Relaxed structures from a DFT study of a Si vacancy near the interface of SiO2 on Si(001) (model 3)

They can include metastable forms and reference structures, such as a clean host or a free molecule. Learned potentials proposed many of the starting structures, and made any amorphous part.

A periodic cell (H6O69Si132, charge +1, net moment 1 μB), relaxed in HSE06:
207
Lattice="10.8886 0 0 0 10.8886 0 0.5359 0.1607 30.0152" pbc="T T T"
O 2.83 8.14 0.21
O 8.324 2.667 0.301
Si 4.402 4.087 0.647
Si 1.668 7.055 0.648
Si 3.941 9.269 0.675
Si 1.286 1.235 0.762
Si 7.251 1.524 0.808
Si 7.461 7.34 0.822
Si 9.149 9.072 0.781
Si 9.448 3.716 0.89
Si 2.823 5.371 1.889
Si 8.342 5.478 2.006
Si 0.094 8.168 2.001
Si 5.583 8.165 2.003
Si 2.818 10.863 2.019
Si 5.67 2.737 2.07
Si 8.3 10.805 2.142
Si 10.927 2.53 2.253
Si 4.226 1.347 3.342
Si 4.203 6.723 3.312
Si 1.486 4.039 3.35
Si 6.99 4.122 3.412
Si 9.724 6.754 3.412
Si 1.442 9.517 3.4
Si 6.854 9.525 3.458
Si 9.627 1.17 3.614
Si 2.852 2.687 4.707
Si 5.565 5.423 4.73
Si 2.823 8.112 4.693
Si 8.298 8.122 4.739
Si 8.289 2.705 4.785
Si 0.171 5.401 4.765
Si 5.531 10.898 4.782
Si 0.131 10.715 4.937
Si 1.488 1.335 6.106
Si 6.924 1.351 6.12
Si 4.23 4.041 6.063
Si 9.676 4.068 6.118
Si 1.495 6.762 6.144
Si 6.919 6.797 6.092
Si 4.158 9.498 6.072
Si 9.64 9.304 6.293
Si 5.561 2.706 7.448
Si 2.912 5.42 7.425
Si 8.25 5.404 7.42
Si 5.542 8.164 7.427
Si 2.812 10.845 7.447
Si 0.143 2.712 7.46
Si 8.317 10.877 7.46
Si 10.995 7.87 7.748
Si 4.157 1.376 8.758
Si 9.655 1.372 8.825
Si 1.49 4.133 8.759
Si 6.922 4.076 8.794
Si 4.211 6.821 8.819
Si 1.462 9.48 8.822
Si 6.867 9.583 8.759
Si 11.016 5.736 9.856
Si 2.85 2.769 10.15
Si 5.582 5.45 10.141
Si 5.533 0.103 10.16
Si 8.308 2.776 10.161
Si 2.883 8.222 10.185
Si 11.039 10.904 10.151
Si 8.126 8.332 10.261
Si 9.698 4.285 11.339
Si 1.494 6.819 11.45
Si 1.515 1.395 11.49
Si 6.897 1.446 11.522
Si 4.238 4.104 11.513
Si 6.939 6.786 11.518
Si 9.68 9.53 11.485
Si 4.206 9.637 11.515
Si 11.053 2.846 12.718
Si 2.894 5.479 12.836
Si 10.979 8.105 12.817
Si 5.587 8.274 12.794
Si 8.209 10.879 12.786
Si 2.849 0.081 12.926
Si 8.352 5.484 12.873
Si 5.562 2.802 12.963
Si 9.624 1.412 13.963
Si 1.438 9.479 14.098
Si 1.556 4.092 14.171
Si 4.276 6.916 14.157
Si 6.904 9.547 14.239
Si 6.98 4.193 14.292
Si 9.662 6.823 14.303
Si 4.205 1.435 14.357
Si 10.874 10.822 15.31
Si 8.383 2.705 15.466
Si 11.105 5.416 15.541
Si 2.822 8.208 15.482
Si 5.77 5.79 15.602
Si 8.252 8.202 15.626
Si 5.582 10.923 15.647
Si 3.028 2.999 15.716
O 1.043 0.908 16.088
Si 10.105 3.679 16.727
Si 4.22 4.65 16.813
Si 1.793 6.584 16.844
Si 9.401 9.792 16.836
Si 7.273 1.185 16.874
Si 4.01 9.649 16.866
Si 0.807 2.041 17.223
O 2.319 2.643 17.2
Si 6.9 7.148 17.242
O 3.023 5.639 17.36
O 8.35 10.939 17.37
H 3.092 10.596 17.555
O 5.029 4.034 18.076
H 9.667 4.082 18.074
O 1.067 7.218 18.146
O 10.034 9.033 18.139
O 6.767 2.043 18.159
Si 5.37 8.555 18.38
O 11.175 1.279 18.544
Si 6.31 3.434 18.846
O 7.552 4.484 18.879
O 9.543 6.498 18.909
Si 10.622 7.718 18.898
Si 7.984 6.043 19.127
O 5.983 9.838 19.214
O 4.781 7.532 19.523
Si 10.911 1.273 20.139
O 5.823 3.137 20.335
O 11.057 8.171 20.381
O 9.327 1.21 20.518
O 4.665 0.802 20.719
O 0.665 2.634 20.68
O 7.738 6.31 20.719
Si 5.653 10.418 20.701
O 0.696 10.803 20.722
O 3.252 2.967 21.005
Si 4.584 7.679 21.135
Si 4.715 2.348 21.202
O 7.039 10.907 21.337
O 1.605 4.978 21.419
Si 10.933 9.458 21.354
O 3.068 7.259 21.485
O 4.927 9.219 21.518
Si 8.594 0.253 21.616
Si 1.788 3.359 21.575
O 9.349 9.714 21.583
O 5.558 6.716 21.977
Si 7.038 6.107 22.178
Si 2.347 6.086 22.332
O 6.97 4.551 22.634
O 5.227 2.509 22.727
O 0.767 9.174 22.756
O 8.741 0.906 23.075
O 1.531 2.824 23.071
O 3.477 5.255 23.137
O 1.358 6.726 23.425
O 7.771 6.925 23.368
Si 6.201 3.478 23.586
H 1.964 3.235 23.823
Si 0.677 8.091 23.947
O 10.044 7.761 24.295
O 7.208 2.538 24.423
Si 8.083 1.181 24.514
O 5.32 4.305 24.663
Si 3.918 5.091 24.671
Si 8.613 7.208 24.723
O 7.172 10.791 24.961
O 2.734 4.194 25.335
O 1.395 8.671 25.252
O 4.068 6.535 25.358
O 9.308 1.422 25.538
O 8.773 5.82 25.559
O 7.948 8.35 25.669
O 5.435 8.799 25.764
Si 6.877 9.533 25.947
H 2.86 10.61 25.947
O 0.757 2.656 26.183
Si 4.537 7.627 26.453
Si 2.153 9.431 26.456
Si 2.034 3.534 26.633
Si 10.152 2.207 26.659
O 9.359 3.585 27.009
Si 8.98 5.165 27.024
O 3.231 8.361 27.069
O 3.128 2.588 27.348
O 5.309 4.109 27.449
O 6.919 10.145 27.456
O 1.624 4.726 27.633
O 5.381 6.796 27.571
O 1.078 9.915 27.571
O 5.37 1.406 27.806
O 7.601 5.347 27.841
O 10.182 5.971 27.782
O 10.343 1.152 27.884
Si 4.57 2.787 28.04
Si 6.021 5.412 28.12
Si 6.155 0.186 28.535
Si 0.586 5.463 28.617
Si 11.021 10.738 28.587
O 9.923 9.723 29.231
O 1.389 6.66 29.348
H 7.7 7.256 29.41
O 5.114 10.148 29.366
O 7.222 0.872 29.532
O 4.395 3.1 29.622
O 10.948 4.387 29.698
O 5.771 5.322 29.73
H 2.385 2.37 29.845
O 0.969 0.324 29.885

A periodic cell (H6O69Si132, net moment 2 μB), relaxed in HSE06:
207
Lattice="10.8886 0 0 0 10.8886 0 0.5359 0.1607 30.0152" pbc="T T T"
O 2.839 8.126 0.213
O 8.334 2.652 0.307
Si 4.412 4.078 0.661
Si 1.679 7.042 0.664
Si 3.949 9.254 0.69
Si 1.297 1.222 0.776
Si 7.259 1.512 0.823
Si 7.473 7.325 0.833
Si 9.158 9.058 0.792
Si 9.458 3.7 0.904
Si 2.836 5.359 1.904
Si 8.355 5.463 2.018
Si 0.104 8.156 2.014
Si 5.595 8.151 2.014
Si 2.825 10.847 2.034
Si 5.678 2.726 2.082
Si 8.307 10.789 2.152
Si 0.047 2.511 2.266
Si 4.22 6.71 3.327
Si 4.235 1.333 3.355
Si 1.498 4.022 3.359
Si 7.003 4.108 3.424
Si 9.735 6.741 3.426
Si 1.452 9.501 3.419
Si 6.864 9.511 3.474
Si 9.638 1.143 3.625
Si 2.861 2.672 4.72
Si 5.586 5.413 4.748
Si 2.839 8.097 4.705
Si 8.298 2.677 4.789
Si 0.188 5.385 4.773
Si 8.308 8.108 4.756
Si 5.538 10.886 4.797
Si 0.133 10.686 4.962
Si 1.497 1.316 6.117
Si 6.938 1.33 6.138
Si 4.248 4.025 6.071
Si 9.687 4.038 6.109
Si 6.939 6.786 6.118
Si 4.171 9.483 6.09
Si 1.513 6.748 6.152
Si 9.65 9.269 6.33
Si 2.932 5.408 7.427
Si 8.3 5.391 7.423
Si 0.151 2.696 7.466
Si 5.575 2.695 7.461
Si 5.571 8.171 7.451
Si 2.814 10.827 7.463
Si 8.311 10.844 7.484
Si 10.992 7.793 7.78
Si 4.152 1.377 8.771
Si 9.656 1.357 8.829
Si 1.487 4.139 8.755
Si 6.934 4.085 8.795
Si 4.224 6.818 8.823
Si 1.445 9.46 8.824
Si 6.884 9.566 8.823
Si 11.005 5.768 9.793
Si 2.841 2.777 10.145
Si 8.269 8.196 10.116
Si 5.535 0.102 10.152
Si 8.306 2.772 10.161
Si 5.606 5.467 10.155
Si 2.887 8.226 10.185
Si 11.021 10.88 10.167
Si 9.689 4.312 11.312
Si 1.471 6.832 11.43
Si 1.499 1.399 11.478
Si 6.885 1.452 11.526
Si 4.233 4.119 11.502
Si 6.95 6.855 11.5
Si 9.608 9.528 11.474
Si 4.202 9.65 11.518
Si 11.038 2.863 12.695
Si 2.878 5.496 12.817
Si 8.33 5.509 12.844
Si 10.955 8.131 12.791
Si 5.578 8.273 12.789
Si 8.212 10.894 12.788
Si 2.835 0.093 12.918
Si 5.551 2.815 12.956
Si 9.602 1.443 13.959
Si 1.544 4.104 14.15
Si 4.249 6.945 14.148
Si 1.416 9.494 14.085
Si 6.885 9.565 14.23
Si 4.191 1.448 14.35
Si 6.97 4.215 14.274
Si 9.653 6.834 14.28
Si 10.854 10.844 15.293
Si 8.366 2.732 15.465
Si 11.095 5.429 15.521
Si 2.797 8.229 15.479
Si 5.748 5.805 15.582
Si 8.239 8.212 15.608
Si 5.567 10.936 15.643
Si 3.011 3.014 15.7
O 1.026 0.905 16.101
Si 10.091 3.7 16.718
Si 4.205 4.664 16.795
Si 1.78 6.596 16.827
Si 9.383 9.804 16.815
Si 7.259 1.198 16.862
Si 3.994 9.663 16.865
Si 0.789 2.059 17.211
O 2.301 2.661 17.189
Si 6.884 7.159 17.223
O 3.013 5.654 17.353
O 8.337 10.951 17.364
H 3.086 10.602 17.578
O 5.011 4.044 18.065
H 9.681 4.11 18.073
O 1.05 7.218 18.139
O 10.025 9.052 18.126
O 6.754 2.049 18.16
Si 5.362 8.562 18.367
O 11.166 1.312 18.549
Si 6.293 3.444 18.83
O 7.535 4.494 18.876
O 9.523 6.516 18.903
Si 10.606 7.731 18.877
Si 7.964 6.057 19.109
O 5.98 9.839 19.216
O 4.781 7.54 19.524
Si 10.897 1.287 20.137
O 5.803 3.152 20.325
O 11.046 8.181 20.364
O 9.314 1.22 20.523
O 4.657 0.807 20.715
O 0.645 2.641 20.705
O 7.729 6.315 20.713
Si 5.645 10.423 20.695
O 0.681 10.814 20.718
O 3.238 2.965 21.013
Si 4.585 7.687 21.132
Si 4.707 2.354 21.193
Si 10.921 9.463 21.337
O 7.027 10.917 21.342
O 1.599 4.982 21.431
O 3.07 7.261 21.489
O 4.92 9.228 21.522
Si 8.584 0.256 21.613
Si 1.777 3.363 21.587
O 9.336 9.715 21.573
O 5.559 6.728 21.986
Si 7.037 6.113 22.172
Si 2.349 6.09 22.336
O 6.966 4.556 22.632
O 5.225 2.512 22.718
O 0.756 9.176 22.74
O 8.74 0.894 23.079
O 1.528 2.833 23.087
O 3.475 5.256 23.143
O 1.363 6.736 23.431
O 7.779 6.92 23.367
Si 6.2 3.478 23.578
H 1.968 3.246 23.834
Si 0.678 8.104 23.94
O 10.049 7.77 24.301
O 7.207 2.535 24.414
Si 8.081 1.179 24.516
O 5.321 4.299 24.662
Si 3.919 5.086 24.674
Si 8.618 7.208 24.723
O 7.168 10.792 24.97
O 1.404 8.699 25.234
O 2.736 4.188 25.339
O 4.071 6.528 25.363
O 9.307 1.425 25.538
O 8.787 5.823 25.563
O 7.947 8.348 25.667
O 5.435 8.793 25.774
Si 6.877 9.53 25.956
H 2.877 10.613 25.968
O 0.762 2.647 26.189
Si 4.537 7.62 26.46
Si 2.156 9.434 26.458
Si 2.038 3.527 26.64
Si 10.154 2.201 26.663
O 9.366 3.583 27.008
Si 8.987 5.164 27.029
O 3.225 8.351 27.066
O 3.135 2.583 27.352
O 5.315 4.1 27.45
O 6.921 10.139 27.464
O 1.623 4.722 27.633
O 5.38 6.788 27.577
O 1.074 9.91 27.566
O 5.372 1.396 27.811
O 7.602 5.343 27.833
O 10.188 5.965 27.792
O 10.341 1.141 27.883
Si 4.576 2.78 28.049
Si 6.024 5.404 28.127
Si 6.158 0.178 28.549
Si 0.591 5.452 28.632
Si 11.023 10.732 28.594
O 9.931 9.713 29.237
O 1.399 6.644 29.361
H 7.712 7.242 29.42
O 5.117 10.138 29.375
O 7.226 0.868 29.537
O 4.403 3.095 29.627
O 10.951 4.366 29.698
O 5.781 5.31 29.733
O 0.982 0.323 29.877
H 2.401 2.357 29.861

A periodic cell (H6O69Si132, charge -1, net moment 1 μB), relaxed in HSE06:
207
Lattice="10.8886 0 0 0 10.8886 0 0.5359 0.1607 30.0152" pbc="T T T"
O 2.794 8.225 0.21
O 8.291 2.748 0.308
Si 4.392 4.156 0.691
Si 1.642 7.132 0.672
Si 3.911 9.346 0.692
Si 1.271 1.33 0.78
Si 7.227 1.601 0.838
Si 9.137 9.165 0.827
Si 9.404 3.815 0.899
Si 7.439 7.437 0.856
Si 2.808 5.457 1.923
Si 2.801 0.063 2.032
Si 8.305 5.568 2.04
Si 0.075 8.244 2.037
Si 5.548 8.253 2.025
Si 5.657 2.814 2.117
Si 8.284 0.021 2.183
Si 10.9 2.652 2.242
Si 4.203 1.425 3.38
Si 1.456 4.133 3.387
Si 4.18 6.817 3.359
Si 9.694 6.835 3.45
Si 1.423 9.614 3.417
Si 6.952 4.222 3.465
Si 6.829 9.606 3.471
Si 9.593 1.351 3.627
Si 2.832 2.78 4.738
Si 2.782 8.196 4.735
Si 5.518 0.084 4.809
Si 0.134 5.486 4.822
Si 5.538 5.525 4.8
Si 8.26 8.209 4.763
Si 8.268 2.856 4.874
Si 0.107 10.89 4.885
Si 1.47 1.433 6.134
Si 6.892 1.443 6.148
Si 4.174 4.141 6.122
Si 4.154 9.564 6.098
Si 1.421 6.88 6.198
Si 6.923 6.867 6.17
Si 9.617 9.52 6.192
Si 9.631 4.232 6.257
Si 2.822 0.042 7.453
Si 8.267 0.053 7.482
Si 5.543 2.793 7.479
Si 10.99 2.779 7.505
Si 2.821 5.504 7.491
Si 5.529 8.224 7.478
Si 10.873 8.158 7.646
Si 8.296 5.66 7.683
Si 4.153 1.436 8.786
Si 6.932 4.119 8.832
Si 1.42 4.177 8.843
Si 1.483 9.551 8.797
Si 6.856 9.624 8.798
Si 9.657 1.375 8.853
Si 4.219 6.823 8.856
Si 9.386 7.181 9.378
Si 5.496 0.08 10.146
Si 8.285 2.738 10.193
Si 2.814 2.779 10.17
Si 5.598 5.45 10.202
Si 10.93 5.529 10.229
Si 2.829 8.186 10.177
Si 11.032 10.869 10.175
Si 9.649 9.211 11.118
Si 7.186 6.809 11.25
Si 1.542 1.33 11.498
Si 6.903 1.348 11.519
Si 4.259 4.051 11.518
Si 1.545 6.738 11.545
Si 4.224 9.549 11.505
Si 9.687 4.055 11.566
Si 5.711 8.125 12.634
Si 8.265 10.628 12.565
Si 11.077 2.65 12.838
Si 10.956 8.07 12.752
Si 2.951 5.397 12.884
Si 8.29 5.431 12.85
Si 2.874 10.885 12.916
Si 5.577 2.723 12.951
Si 9.61 1.151 13.902
Si 4.372 6.858 14.1
Si 1.439 9.398 14.07
Si 6.923 9.452 14.127
Si 1.573 4.014 14.197
Si 9.657 6.758 14.246
Si 4.213 1.371 14.346
Si 6.978 4.117 14.284
Si 10.884 10.688 15.33
Si 8.395 2.56 15.356
Si 2.859 8.115 15.413
Si 11.095 5.367 15.513
Si 5.784 5.715 15.61
Si 8.255 8.143 15.575
Si 5.625 10.839 15.569
Si 3.047 2.93 15.728
O 1.015 0.831 16.09
Si 10.083 3.591 16.632
Si 7.288 1.112 16.825
Si 4.217 4.6 16.816
Si 1.797 6.529 16.809
Si 4.037 9.578 16.787
Si 9.387 9.707 16.831
Si 0.795 1.993 17.189
O 2.319 2.559 17.206
Si 6.919 7.098 17.223
O 3.005 5.572 17.369
O 8.354 10.873 17.376
H 3.135 10.538 17.482
H 9.558 3.956 17.96
O 6.771 2.005 18.098
O 5.021 4.005 18.107
O 1.075 7.195 18.116
O 9.973 8.949 18.168
Si 5.374 8.511 18.338
O 11.166 1.276 18.547
Si 6.321 3.38 18.816
O 7.556 4.437 18.902
O 9.578 6.4 18.927
Si 10.625 7.648 18.882
Si 7.998 6 19.105
O 5.962 9.799 19.205
O 4.753 7.51 19.5
Si 10.911 1.241 20.129
O 5.859 3.049 20.317
O 11.058 8.113 20.375
O 9.328 1.183 20.525
O 4.651 0.757 20.747
O 0.676 2.577 20.728
O 7.744 6.301 20.705
Si 5.644 10.376 20.686
O 0.687 10.757 20.697
O 3.271 2.953 20.993
Si 4.567 7.65 21.103
Si 4.728 2.313 21.189
Si 10.925 9.412 21.323
O 7.033 10.868 21.327
O 1.6 4.937 21.454
O 3.051 7.233 21.479
O 4.921 9.18 21.516
Si 8.588 0.217 21.605
Si 1.81 3.319 21.589
O 9.344 9.677 21.572
O 5.539 6.679 21.945
Si 7.03 6.107 22.15
Si 2.338 6.069 22.34
O 6.972 4.554 22.625
O 5.227 2.508 22.72
O 0.756 9.15 22.738
O 8.735 0.868 23.069
O 1.601 2.783 23.095
O 3.478 5.263 23.154
O 1.349 6.715 23.436
O 7.731 6.944 23.355
Si 6.2 3.483 23.57
H 2.014 3.231 23.837
Si 0.655 8.083 23.939
O 10.018 7.755 24.274
O 7.222 2.551 24.398
Si 8.096 1.197 24.504
O 5.324 4.303 24.66
Si 3.934 5.111 24.683
Si 8.575 7.229 24.708
O 7.176 10.827 24.984
O 1.35 8.679 25.252
O 2.743 4.241 25.365
O 4.106 6.561 25.354
O 9.33 1.474 25.51
O 8.721 5.844 25.55
O 7.931 8.382 25.659
O 5.424 8.849 25.789
H 2.825 10.614 25.921
Si 6.872 9.573 25.971
O 0.757 2.72 26.203
Si 4.534 7.662 26.461
Si 2.116 9.445 26.451
Si 10.148 2.256 26.656
Si 2.033 3.595 26.667
O 9.341 3.629 26.997
Si 8.965 5.212 27.022
O 3.203 8.375 27.049
O 3.124 2.648 27.382
O 5.306 4.165 27.465
O 6.915 10.196 27.475
O 5.378 6.846 27.586
O 1.053 9.949 27.566
O 1.619 4.794 27.653
O 10.185 6.037 27.726
O 5.365 1.463 27.811
O 10.328 1.191 27.867
O 7.599 5.398 27.858
Si 4.571 2.845 28.072
Si 6.019 5.465 28.151
Si 6.145 0.244 28.558
Si 0.564 5.544 28.619
Si 11.02 10.795 28.598
O 9.925 9.798 29.263
O 1.362 6.736 29.359
H 7.696 7.355 29.436
O 5.092 10.205 29.364
O 7.201 0.943 29.551
O 4.406 3.162 29.648
O 10.871 4.478 29.67
O 5.764 5.381 29.751
O 0.998 0.419 29.852
H 2.37 2.476 29.87

A periodic cell (H6O69Si132, charge -1, net moment 1 μB), relaxed in HSE06:
207
Lattice="10.8886 0 0 0 10.8886 0 0.5359 0.1607 30.0152" pbc="T T T"
O 2.81 8.222 0.208
O 8.305 2.748 0.303
Si 4.407 4.16 0.693
Si 1.656 7.133 0.672
Si 3.927 9.346 0.687
Si 1.287 1.343 0.783
Si 7.243 1.604 0.842
Si 9.157 9.183 0.846
Si 9.42 3.811 0.901
Si 7.47 7.446 0.854
Si 2.816 5.453 1.923
Si 2.817 0.067 2.022
Si 8.333 5.571 2.037
Si 0.093 8.246 2.038
Si 5.576 8.255 2.011
Si 5.679 2.821 2.12
Si 8.3 0.041 2.209
Si 10.907 2.644 2.255
Si 4.218 6.811 3.331
Si 4.216 1.43 3.368
Si 1.458 4.132 3.393
Si 1.442 9.615 3.406
Si 6.991 4.218 3.468
Si 9.712 6.837 3.453
Si 6.844 9.608 3.477
Si 9.612 1.366 3.674
Si 2.839 2.774 4.73
Si 2.823 8.192 4.685
Si 5.53 0.098 4.8
Si 0.154 5.501 4.836
Si 5.561 5.511 4.779
Si 8.281 8.211 4.77
Si 8.303 2.903 4.935
Si 0.12 10.859 4.9
Si 1.463 1.438 6.126
Si 6.925 1.433 6.149
Si 4.21 4.118 6.099
Si 4.126 9.593 6.062
Si 1.493 6.891 6.156
Si 6.905 6.881 6.155
Si 9.683 9.442 6.227
Si 9.644 4.337 6.354
Si 2.853 5.472 7.448
Si 5.478 8.239 7.413
Si 2.804 0.042 7.452
Si 5.566 2.777 7.474
Si 10.994 2.786 7.508
Si 8.288 10.891 7.453
Si 10.925 7.984 7.67
Si 8.254 5.817 7.806
Si 1.459 9.5 8.748
Si 4.221 1.363 8.77
Si 9.639 1.363 8.828
Si 1.516 4.103 8.824
Si 6.928 4.138 8.825
Si 4.203 6.825 8.82
Si 6.925 9.481 8.759
Si 8.301 7.758 9.699
Si 11.012 5.547 10.026
Si 2.859 2.684 10.149
Si 10.994 10.818 10.125
Si 5.574 10.89 10.122
Si 8.285 2.749 10.171
Si 5.526 5.412 10.179
Si 2.826 8.192 10.153
Si 9.589 9.249 11.218
Si 9.715 4.136 11.44
Si 6.974 6.766 11.419
Si 1.491 1.302 11.467
Si 6.901 1.358 11.5
Si 4.212 4.026 11.524
Si 1.515 6.733 11.471
Si 4.198 9.569 11.483
Si 8.242 10.687 12.627
Si 10.944 8.042 12.737
Si 5.602 8.182 12.726
Si 11.048 2.696 12.769
Si 8.318 5.424 12.836
Si 5.564 2.721 12.94
Si 2.904 5.41 12.857
Si 2.843 10.896 12.899
Si 9.61 1.212 13.907
Si 1.414 9.398 14.048
Si 4.306 6.847 14.132
Si 1.543 4.019 14.17
Si 6.898 9.482 14.166
Si 4.191 1.374 14.333
Si 6.973 4.122 14.262
Si 9.646 6.762 14.254
Si 10.87 10.709 15.309
Si 8.378 2.583 15.371
Si 2.813 8.126 15.43
Si 11.079 5.36 15.515
Si 5.773 5.716 15.599
Si 8.236 8.146 15.579
Si 5.588 10.857 15.595
Si 3.024 2.941 15.701
O 1.015 0.816 16.099
Si 10.071 3.593 16.649
Si 7.269 1.123 16.831
Si 4.207 4.596 16.801
Si 1.778 6.524 16.813
Si 4.002 9.584 16.804
Si 9.377 9.717 16.816
Si 0.788 1.99 17.185
O 2.306 2.574 17.185
Si 6.896 7.103 17.22
O 3.003 5.578 17.356
O 8.341 10.88 17.363
H 3.101 10.534 17.511
H 9.572 3.961 17.986
O 6.771 2.009 18.115
O 5.005 3.99 18.09
O 1.061 7.177 18.126
O 9.983 8.963 18.147
Si 5.354 8.515 18.341
O 11.17 1.282 18.55
Si 6.306 3.387 18.816
O 7.537 4.449 18.893
O 9.554 6.42 18.918
Si 10.612 7.658 18.877
Si 7.977 6.012 19.103
O 5.949 9.804 19.2
O 4.749 7.51 19.506
Si 10.907 1.248 20.132
O 5.841 3.07 20.317
O 11.045 8.125 20.368
O 9.323 1.186 20.519
O 4.649 0.767 20.744
O 0.666 2.585 20.733
O 7.731 6.308 20.704
Si 5.638 10.383 20.683
O 0.684 10.765 20.7
O 3.26 2.953 21.002
Si 4.563 7.656 21.111
Si 4.721 2.321 21.193
Si 10.921 9.419 21.324
O 7.03 10.871 21.32
O 1.596 4.944 21.457
O 3.047 7.238 21.484
O 4.914 9.189 21.515
Si 8.584 0.224 21.602
Si 1.8 3.326 21.596
O 9.34 9.684 21.575
O 5.536 6.691 21.956
Si 7.027 6.112 22.154
Si 2.336 6.073 22.346
O 6.971 4.557 22.62
O 5.227 2.513 22.722
O 0.76 9.151 22.732
O 8.73 0.88 23.063
O 1.587 2.792 23.103
O 3.477 5.265 23.157
O 1.347 6.718 23.441
O 7.735 6.944 23.357
Si 6.201 3.488 23.571
H 2.007 3.234 23.845
Si 0.657 8.09 23.939
O 10.018 7.767 24.271
O 7.222 2.556 24.399
Si 8.099 1.204 24.504
O 5.33 4.313 24.659
Si 3.937 5.117 24.685
Si 8.581 7.232 24.709
O 7.184 10.831 24.983
O 1.356 8.689 25.247
O 2.753 4.239 25.368
O 4.109 6.569 25.352
O 9.339 1.482 25.502
O 8.736 5.85 25.551
O 7.933 8.384 25.659
O 5.428 8.857 25.791
H 2.828 10.622 25.925
Si 6.878 9.578 25.973
O 0.767 2.721 26.205
Si 4.538 7.668 26.461
Si 2.119 9.451 26.451
Si 10.155 2.261 26.653
Si 2.044 3.594 26.671
O 9.348 3.633 26.993
Si 8.974 5.215 27.024
O 3.205 8.379 27.047
O 3.135 2.649 27.389
O 5.312 4.171 27.465
O 6.93 10.201 27.474
O 5.383 6.851 27.583
O 1.051 9.949 27.563
O 1.63 4.797 27.652
O 10.193 6.035 27.734
O 5.385 1.468 27.81
O 10.329 1.194 27.862
O 7.605 5.404 27.854
Si 4.586 2.847 28.075
Si 6.025 5.471 28.15
Si 6.16 0.246 28.559
Si 0.576 5.542 28.624
Si 11.031 10.807 28.599
O 9.939 9.821 29.281
O 1.373 6.736 29.359
H 7.741 7.363 29.431
O 5.101 10.205 29.355
O 7.214 0.937 29.56
O 4.432 3.158 29.652
O 10.894 4.468 29.672
O 1.03 0.443 29.829
O 5.771 5.389 29.75
H 2.38 2.515 29.898
